Relaxed structures from a DFT study of Al at the Σ5 (210)[001] symmetric tilt grain boundary in bcc Mo

They can include metastable forms and reference structures, such as a clean host or a free molecule. Learned potentials proposed many of the starting structures, and made any amorphous part.

A slab (1 Al and 145 Mo atoms), relaxed in r2SCAN with the first 21 atoms held:
146
Lattice="12.6031 0 0 0 7.0453 0 0 0 38.36" pbc="T T F"
Mo 2.376 6.385 17.696
Mo 5.518 6.445 17.735
Mo 8.611 6.407 17.716
Mo 11.773 6.369 17.674
Mo 0.765 4.234 18.107
Mo 3.894 4.19 18.112
Mo 7.087 4.167 18.13
Mo 10.257 4.192 18.113
Mo 11.947 1.785 18.876
Mo 1.913 1.766 19.008
Mo 9.458 1.677 19.153
Mo 4.397 1.759 19.28
Mo 6.964 1.787 19.431
Mo 2.398 4.194 20.187
Mo 5.528 4.236 20.19
Mo 8.638 4.195 20.188
Mo 11.805 4.174 20.171
Mo 0.776 6.447 20.563
Mo 3.915 6.391 20.597
Mo 7.118 6.372 20.633
Mo 10.282 6.41 20.575
Mo 8.635 4.855 6.519
Mo 7.101 2.842 7.117
Mo 10.175 2.849 7.115
Mo 0.75 2.718 7.158
Mo 3.939 2.716 7.164
Mo 2.343 0.806 7.707
Mo 5.484 0.766 7.742
Mo 8.642 0.832 7.696
Mo 11.801 0.768 7.725
Mo 7.088 5.634 8.333
Mo 10.192 5.64 8.326
Mo 0.748 5.739 8.409
Mo 3.937 5.734 8.417
Mo 2.343 3.549 9.033
Mo 11.801 3.562 9.047
Mo 8.641 3.534 9.123
Mo 5.485 3.56 9.063
Mo 0.775 1.424 9.798
Mo 3.912 1.422 9.811
Mo 7.055 1.411 9.791
Mo 10.227 1.413 9.779
Mo 2.343 6.351 10.447
Mo 5.483 6.35 10.492
Mo 8.639 6.351 10.463
Mo 11.803 6.353 10.473
Mo 0.771 4.239 11.174
Mo 3.914 4.238 11.191
Mo 7.059 4.245 11.207
Mo 10.222 4.248 11.189
Mo 2.345 2.127 11.897
Mo 5.495 2.136 11.906
Mo 8.638 2.124 11.913
Mo 11.79 2.136 11.888
Mo 0.767 0.015 12.582
Mo 3.925 0.016 12.604
Mo 7.063 0.022 12.627
Mo 10.21 0.02 12.597
Mo 2.346 4.969 13.298
Mo 5.495 4.957 13.328
Mo 8.638 4.963 13.309
Mo 11.792 4.964 13.298
Mo 0.765 2.857 13.964
Mo 3.92 2.852 14.002
Mo 7.066 2.853 14.026
Mo 10.214 2.857 13.983
Mo 2.35 0.714 14.718
Mo 5.496 0.714 14.735
Mo 8.632 0.709 14.724
Mo 11.791 0.714 14.694
Mo 0.768 5.674 15.416
Mo 3.922 5.681 15.441
Mo 10.214 5.676 15.433
Mo 7.065 5.688 15.474
Mo 5.485 3.546 16.111
Mo 11.807 3.549 16.069
Mo 2.324 3.557 16.082
Mo 8.657 3.55 16.095
Mo 0.763 1.405 16.671
Mo 10.237 1.412 16.703
Mo 3.874 1.421 16.771
Mo 7.081 1.434 16.867
Mo 11.809 1.435 21.446
Mo 2.418 1.423 21.526
Mo 5.528 1.407 21.631
Mo 8.656 1.413 21.604
Mo 0.803 3.541 22.182
Mo 7.088 3.548 22.225
Mo 10.235 3.55 22.196
Mo 3.966 3.555 22.212
Mo 11.83 5.686 22.835
Mo 2.367 5.681 22.859
Mo 5.521 5.676 22.888
Mo 8.68 5.677 22.877
Mo 0.795 0.712 23.562
Mo 3.938 0.711 23.583
Mo 7.102 0.714 23.603
Mo 10.264 0.709 23.57
Mo 2.369 2.858 24.299
Mo 5.523 2.861 24.338
Mo 8.678 2.857 24.324
Mo 11.828 2.856 24.281
Mo 0.795 4.951 24.964
Mo 3.942 4.96 24.991
Mo 7.101 4.957 24.993
Mo 10.257 4.955 24.98
Mo 2.364 0.031 25.695
Mo 5.521 0.027 25.72
Mo 8.683 0.026 25.712
Mo 11.831 0.031 25.68
Mo 0.796 2.132 26.392
Mo 3.944 2.124 26.4
Mo 7.101 2.133 26.423
Mo 10.254 2.123 26.394
Mo 2.372 4.254 27.107
Mo 5.525 4.256 27.121
Mo 8.676 4.255 27.114
Mo 11.825 4.253 27.1
Mo 0.796 6.342 27.801
Mo 3.946 6.35 27.817
Mo 10.253 6.348 27.809
Mo 7.1 6.351 27.803
Mo 2.375 1.413 28.541
Mo 5.529 1.422 28.539
Mo 8.672 1.421 28.534
Mo 11.822 1.412 28.536
Mo 0.798 3.533 29.194
Mo 3.945 3.525 29.192
Mo 10.253 3.524 29.186
Mo 7.099 3.55 29.251
Mo 5.506 5.697 29.932
Mo 8.693 5.695 29.928
Mo 2.369 5.66 29.993
Mo 11.829 5.659 29.99
Mo 7.1 0.681 30.619
Mo 0.797 0.779 30.582
Mo 3.932 0.798 30.599
Mo 10.266 0.797 30.593
Mo 5.508 2.84 31.224
Mo 8.692 2.839 31.222
Mo 2.363 2.893 31.285
Mo 11.835 2.89 31.282
Mo 0.795 4.816 31.846
Mo 4.005 4.835 31.829
Mo 10.193 4.835 31.826
Al 7.101 4.928 31.952

A slab (1 Al and 146 Mo atoms), relaxed in r2SCAN with the first 21 atoms held:
147
Lattice="12.6031 0 0 0 7.0453 0 0 0 38.36" pbc="T T F"
Mo 2.376 6.385 17.696
Mo 5.518 6.445 17.735
Mo 8.611 6.407 17.716
Mo 11.773 6.369 17.674
Mo 0.765 4.234 18.107
Mo 3.894 4.19 18.112
Mo 7.087 4.167 18.13
Mo 10.257 4.192 18.113
Mo 11.947 1.785 18.876
Mo 1.913 1.766 19.008
Mo 9.458 1.677 19.153
Mo 4.397 1.759 19.28
Mo 6.964 1.787 19.431
Mo 2.398 4.194 20.187
Mo 5.528 4.236 20.19
Mo 8.638 4.195 20.188
Mo 11.805 4.174 20.171
Mo 0.776 6.447 20.563
Mo 3.915 6.391 20.597
Mo 7.118 6.372 20.633
Mo 10.282 6.41 20.575
Al 11.737 4.929 6.411
Mo 8.714 4.828 6.481
Mo 5.526 4.877 6.497
Mo 7.076 2.88 7.043
Mo 0.726 2.79 7.127
Mo 3.974 2.85 7.116
Mo 10.175 2.827 7.075
Mo 11.808 0.736 7.675
Mo 2.357 0.754 7.721
Mo 5.48 0.805 7.704
Mo 8.614 0.795 7.728
Mo 7.045 5.645 8.322
Mo 3.927 5.67 8.34
Mo 0.795 5.722 8.361
Mo 10.164 5.684 8.386
Mo 11.799 3.539 9.042
Mo 2.342 3.555 9.046
Mo 5.493 3.525 9.114
Mo 8.635 3.529 9.125
Mo 0.775 1.413 9.771
Mo 3.901 1.415 9.78
Mo 7.064 1.408 9.778
Mo 10.226 1.419 9.769
Mo 2.346 6.347 10.479
Mo 5.485 6.346 10.485
Mo 8.645 6.349 10.517
Mo 11.807 6.351 10.473
Mo 0.77 4.249 11.167
Mo 3.911 4.249 11.19
Mo 7.065 4.25 11.216
Mo 10.218 4.252 11.191
Mo 2.343 2.13 11.888
Mo 5.494 2.127 11.914
Mo 8.64 2.129 11.912
Mo 11.793 2.129 11.876
Mo 0.768 0.018 12.572
Mo 3.921 0.024 12.606
Mo 7.062 0.03 12.63
Mo 10.208 0.023 12.592
Mo 2.346 4.961 13.309
Mo 5.493 4.955 13.328
Mo 8.638 4.951 13.327
Mo 11.793 4.96 13.296
Mo 0.767 2.857 13.956
Mo 3.92 2.855 13.999
Mo 7.066 2.853 14.028
Mo 10.216 2.853 13.982
Mo 2.352 0.713 14.712
Mo 5.496 0.711 14.739
Mo 8.633 0.707 14.725
Mo 11.793 0.711 14.698
Mo 0.768 5.675 15.41
Mo 3.922 5.681 15.44
Mo 10.214 5.675 15.426
Mo 7.064 5.685 15.472
Mo 5.485 3.545 16.112
Mo 8.658 3.545 16.105
Mo 11.808 3.549 16.071
Mo 2.323 3.553 16.086
Mo 0.764 1.405 16.667
Mo 10.239 1.41 16.701
Mo 3.873 1.421 16.768
Mo 7.081 1.433 16.863
Mo 11.807 1.436 21.444
Mo 2.418 1.423 21.524
Mo 5.528 1.41 21.633
Mo 8.655 1.415 21.606
Mo 0.802 3.543 22.18
Mo 7.088 3.55 22.226
Mo 3.968 3.557 22.212
Mo 10.234 3.552 22.196
Mo 11.829 5.687 22.835
Mo 2.368 5.683 22.859
Mo 5.521 5.677 22.887
Mo 8.68 5.678 22.876
Mo 0.795 0.712 23.564
Mo 3.939 0.713 23.581
Mo 7.102 0.715 23.603
Mo 10.263 0.71 23.569
Mo 2.369 2.856 24.296
Mo 5.522 2.864 24.341
Mo 8.679 2.86 24.326
Mo 11.828 2.855 24.278
Mo 0.795 4.948 24.959
Mo 3.942 4.965 24.992
Mo 7.101 4.963 24.992
Mo 10.257 4.96 24.981
Mo 2.364 0.03 25.694
Mo 5.521 0.027 25.721
Mo 8.682 0.026 25.714
Mo 11.832 0.03 25.68
Mo 0.796 2.135 26.387
Mo 3.942 2.125 26.4
Mo 7.101 2.133 26.416
Mo 10.257 2.124 26.394
Mo 2.371 4.255 27.099
Mo 5.529 4.255 27.124
Mo 8.672 4.254 27.118
Mo 11.826 4.254 27.091
Mo 0.796 6.348 27.77
Mo 7.1 6.347 27.823
Mo 3.958 6.353 27.828
Mo 10.241 6.351 27.821
Mo 2.376 1.41 28.536
Mo 5.535 1.427 28.534
Mo 8.666 1.426 28.529
Mo 11.822 1.409 28.53
Mo 0.798 3.534 29.182
Mo 3.951 3.528 29.196
Mo 10.248 3.528 29.191
Mo 7.1 3.571 29.245
Mo 2.378 5.657 29.97
Mo 5.526 5.701 29.956
Mo 8.673 5.7 29.952
Mo 11.82 5.656 29.966
Mo 0.797 0.772 30.571
Mo 3.967 0.806 30.608
Mo 7.1 0.769 30.573
Mo 10.231 0.805 30.603
Mo 5.474 2.875 31.191
Mo 8.726 2.874 31.189
Mo 2.351 2.886 31.271
Mo 11.846 2.884 31.268
Mo 3.908 4.893 31.8
Mo 10.291 4.894 31.796
Mo 0.795 4.777 31.853

A slab (146 Mo atoms), relaxed in r2SCAN with the first 21 atoms held:
146
Lattice="12.6031 0 0 0 7.0453 0 0 0 38.36" pbc="T T F"
Mo 2.376 6.385 17.696
Mo 5.518 6.445 17.735
Mo 8.611 6.407 17.716
Mo 11.773 6.369 17.674
Mo 0.765 4.234 18.107
Mo 3.894 4.19 18.112
Mo 7.087 4.167 18.13
Mo 10.257 4.192 18.113
Mo 11.947 1.785 18.876
Mo 1.913 1.766 19.008
Mo 9.458 1.677 19.153
Mo 4.397 1.759 19.28
Mo 6.964 1.787 19.431
Mo 2.398 4.194 20.187
Mo 5.528 4.236 20.19
Mo 8.638 4.195 20.188
Mo 11.805 4.174 20.171
Mo 0.776 6.447 20.563
Mo 3.915 6.391 20.597
Mo 7.118 6.372 20.633
Mo 10.282 6.41 20.575
Mo 8.633 4.85 6.518
Mo 7.099 2.842 7.117
Mo 10.176 2.849 7.114
Mo 0.75 2.717 7.157
Mo 3.939 2.713 7.163
Mo 2.343 0.806 7.707
Mo 5.485 0.765 7.741
Mo 8.642 0.833 7.697
Mo 11.801 0.767 7.725
Mo 7.088 5.633 8.333
Mo 10.192 5.64 8.325
Mo 0.746 5.739 8.409
Mo 3.937 5.734 8.418
Mo 2.342 3.549 9.033
Mo 11.8 3.563 9.046
Mo 8.641 3.535 9.124
Mo 5.485 3.56 9.063
Mo 0.774 1.424 9.798
Mo 3.911 1.422 9.811
Mo 7.055 1.411 9.791
Mo 10.227 1.413 9.779
Mo 2.343 6.351 10.447
Mo 5.483 6.35 10.492
Mo 8.639 6.352 10.464
Mo 11.803 6.354 10.473
Mo 0.771 4.24 11.173
Mo 3.914 4.238 11.192
Mo 7.059 4.245 11.208
Mo 10.222 4.249 11.189
Mo 2.345 2.128 11.897
Mo 5.494 2.136 11.907
Mo 8.638 2.125 11.913
Mo 11.79 2.136 11.888
Mo 0.767 0.016 12.582
Mo 3.925 0.016 12.604
Mo 7.063 0.022 12.627
Mo 10.21 0.021 12.597
Mo 2.346 4.969 13.298
Mo 5.495 4.957 13.328
Mo 8.638 4.963 13.309
Mo 11.791 4.965 13.298
Mo 0.765 2.858 13.963
Mo 3.92 2.853 14.002
Mo 7.066 2.853 14.026
Mo 10.214 2.857 13.983
Mo 2.349 0.715 14.718
Mo 5.496 0.714 14.735
Mo 8.631 0.709 14.724
Mo 11.791 0.714 14.693
Mo 0.768 5.675 15.416
Mo 3.922 5.682 15.441
Mo 10.214 5.677 15.432
Mo 7.065 5.688 15.474
Mo 5.485 3.546 16.111
Mo 11.807 3.55 16.068
Mo 2.324 3.557 16.082
Mo 8.657 3.55 16.095
Mo 0.762 1.407 16.671
Mo 10.237 1.412 16.703
Mo 3.873 1.421 16.771
Mo 7.081 1.435 16.866
Mo 11.809 1.435 21.447
Mo 2.417 1.423 21.527
Mo 5.528 1.407 21.633
Mo 8.655 1.413 21.606
Mo 0.803 3.543 22.179
Mo 7.088 3.549 22.226
Mo 10.236 3.548 22.191
Mo 3.966 3.553 22.208
Mo 11.829 5.686 22.839
Mo 2.367 5.682 22.862
Mo 5.521 5.675 22.888
Mo 8.68 5.676 22.877
Mo 0.794 0.712 23.558
Mo 3.939 0.712 23.583
Mo 7.102 0.712 23.601
Mo 10.263 0.709 23.57
Mo 2.37 2.856 24.301
Mo 5.522 2.863 24.339
Mo 8.679 2.859 24.325
Mo 11.827 2.855 24.284
Mo 0.795 4.952 24.964
Mo 3.942 4.96 24.984
Mo 7.101 4.959 24.995
Mo 10.257 4.955 24.972
Mo 2.367 0.03 25.701
Mo 5.52 0.031 25.723
Mo 8.683 0.03 25.716
Mo 11.829 0.03 25.687
Mo 0.796 2.128 26.39
Mo 3.944 2.128 26.402
Mo 7.101 2.127 26.408
Mo 10.254 2.128 26.395
Mo 2.37 4.254 27.105
Mo 5.523 4.257 27.121
Mo 8.678 4.256 27.115
Mo 11.827 4.253 27.097
Mo 0.796 6.345 27.798
Mo 3.945 6.348 27.811
Mo 7.1 6.349 27.816
Mo 10.254 6.347 27.803
Mo 2.371 1.419 28.544
Mo 11.826 1.418 28.539
Mo 5.523 1.422 28.556
Mo 8.678 1.421 28.551
Mo 0.798 3.532 29.185
Mo 3.947 3.533 29.194
Mo 7.1 3.535 29.198
Mo 10.251 3.532 29.189
Mo 2.372 5.673 29.967
Mo 5.524 5.677 29.975
Mo 8.676 5.676 29.972
Mo 11.826 5.672 29.963
Mo 0.798 0.78 30.589
Mo 3.949 0.781 30.599
Mo 7.1 0.784 30.601
Mo 10.25 0.78 30.594
Mo 2.372 2.899 31.279
Mo 5.524 2.903 31.286
Mo 8.676 2.903 31.284
Mo 11.826 2.896 31.275
Mo 0.795 4.841 31.828
Mo 3.944 4.843 31.835
Mo 7.101 4.843 31.838
Mo 10.255 4.842 31.831

A slab (146 Mo atoms), relaxed in r2SCAN with the first 21 atoms held:
146
Lattice="12.6031 0 0 0 7.0453 0 0 0 38.36" pbc="T T F"
Mo 2.376 6.385 17.696
Mo 5.518 6.445 17.735
Mo 8.611 6.407 17.716
Mo 11.773 6.369 17.674
Mo 0.765 4.234 18.107
Mo 3.894 4.19 18.112
Mo 7.087 4.167 18.13
Mo 10.257 4.192 18.113
Mo 11.947 1.785 18.876
Mo 1.913 1.766 19.008
Mo 9.458 1.677 19.153
Mo 4.397 1.759 19.28
Mo 6.964 1.787 19.431
Mo 2.398 4.194 20.187
Mo 5.528 4.236 20.19
Mo 8.638 4.195 20.188
Mo 11.805 4.174 20.171
Mo 0.776 6.447 20.563
Mo 3.915 6.391 20.597
Mo 7.118 6.372 20.633
Mo 10.282 6.41 20.575
Mo 5.48 4.862 6.501
Mo 8.65 4.86 6.498
Mo 0.767 2.692 7.14
Mo 3.971 2.864 7.113
Mo 7.066 2.869 7.061
Mo 10.162 2.867 7.109
Mo 2.328 0.791 7.703
Mo 5.485 0.786 7.722
Mo 8.649 0.785 7.717
Mo 11.809 0.793 7.7
Mo 7.066 5.638 8.32
Mo 3.933 5.656 8.336
Mo 10.202 5.658 8.331
Mo 0.767 5.749 8.42
Mo 2.34 3.552 9.048
Mo 11.795 3.554 9.044
Mo 5.493 3.53 9.121
Mo 8.641 3.529 9.116
Mo 0.767 1.427 9.795
Mo 3.903 1.415 9.778
Mo 7.067 1.397 9.782
Mo 10.231 1.416 9.771
Mo 2.331 6.349 10.46
Mo 5.479 6.349 10.503
Mo 8.655 6.349 10.498
Mo 11.806 6.349 10.455
Mo 0.767 4.24 11.177
Mo 3.911 4.247 11.189
Mo 7.066 4.25 11.216
Mo 10.224 4.248 11.18
Mo 2.346 2.128 11.891
Mo 5.497 2.128 11.915
Mo 8.636 2.127 11.91
Mo 11.791 2.127 11.886
Mo 0.769 0.017 12.575
Mo 3.925 0.021 12.604
Mo 7.065 0.026 12.629
Mo 10.208 0.02 12.59
Mo 2.346 4.963 13.306
Mo 5.496 4.953 13.329
Mo 8.637 4.955 13.322
Mo 11.792 4.964 13.296
Mo 7.066 2.85 14.027
Mo 0.767 2.857 13.96
Mo 3.92 2.854 13.999
Mo 10.214 2.856 13.978
Mo 2.351 0.713 14.714
Mo 5.495 0.71 14.736
Mo 8.632 0.708 14.725
Mo 11.792 0.712 14.699
Mo 0.769 5.675 15.411
Mo 3.923 5.681 15.441
Mo 10.214 5.675 15.427
Mo 7.065 5.685 15.47
Mo 5.485 3.545 16.111
Mo 8.659 3.546 16.103
Mo 2.324 3.555 16.086
Mo 11.807 3.55 16.071
Mo 0.764 1.406 16.666
Mo 10.239 1.411 16.7
Mo 3.874 1.421 16.77
Mo 7.082 1.432 16.866
Mo 11.807 1.435 21.444
Mo 2.417 1.422 21.524
Mo 5.528 1.409 21.633
Mo 8.655 1.414 21.605
Mo 0.802 3.542 22.18
Mo 7.088 3.549 22.226
Mo 3.967 3.557 22.212
Mo 10.234 3.552 22.196
Mo 11.829 5.687 22.836
Mo 2.368 5.682 22.859
Mo 5.521 5.677 22.888
Mo 8.68 5.678 22.877
Mo 0.795 0.711 23.564
Mo 3.939 0.712 23.582
Mo 7.102 0.714 23.604
Mo 10.262 0.71 23.569
Mo 2.369 2.856 24.297
Mo 5.522 2.863 24.341
Mo 8.679 2.859 24.327
Mo 11.828 2.854 24.279
Mo 0.794 4.948 24.96
Mo 3.941 4.964 24.992
Mo 7.101 4.962 24.993
Mo 10.257 4.959 24.981
Mo 2.364 0.029 25.695
Mo 5.521 0.026 25.722
Mo 8.682 0.025 25.715
Mo 11.831 0.029 25.681
Mo 0.796 2.135 26.388
Mo 3.941 2.124 26.401
Mo 7.101 2.132 26.417
Mo 10.257 2.123 26.395
Mo 2.371 4.255 27.1
Mo 5.529 4.255 27.125
Mo 8.671 4.253 27.118
Mo 11.825 4.253 27.092
Mo 0.796 6.348 27.772
Mo 7.1 6.346 27.824
Mo 3.957 6.352 27.829
Mo 10.241 6.35 27.822
Mo 2.375 1.409 28.537
Mo 5.535 1.425 28.535
Mo 8.665 1.424 28.53
Mo 11.822 1.408 28.532
Mo 0.797 3.533 29.183
Mo 3.95 3.527 29.197
Mo 10.248 3.527 29.192
Mo 7.099 3.569 29.246
Mo 2.378 5.657 29.973
Mo 5.526 5.699 29.958
Mo 8.672 5.697 29.953
Mo 11.819 5.655 29.969
Mo 0.797 0.772 30.572
Mo 3.967 0.805 30.609
Mo 7.099 0.767 30.575
Mo 10.23 0.804 30.604
Mo 5.473 2.873 31.192
Mo 8.724 2.871 31.189
Mo 2.349 2.885 31.273
Mo 11.845 2.883 31.27
Mo 3.911 4.892 31.801
Mo 10.288 4.892 31.797
Mo 0.795 4.776 31.856
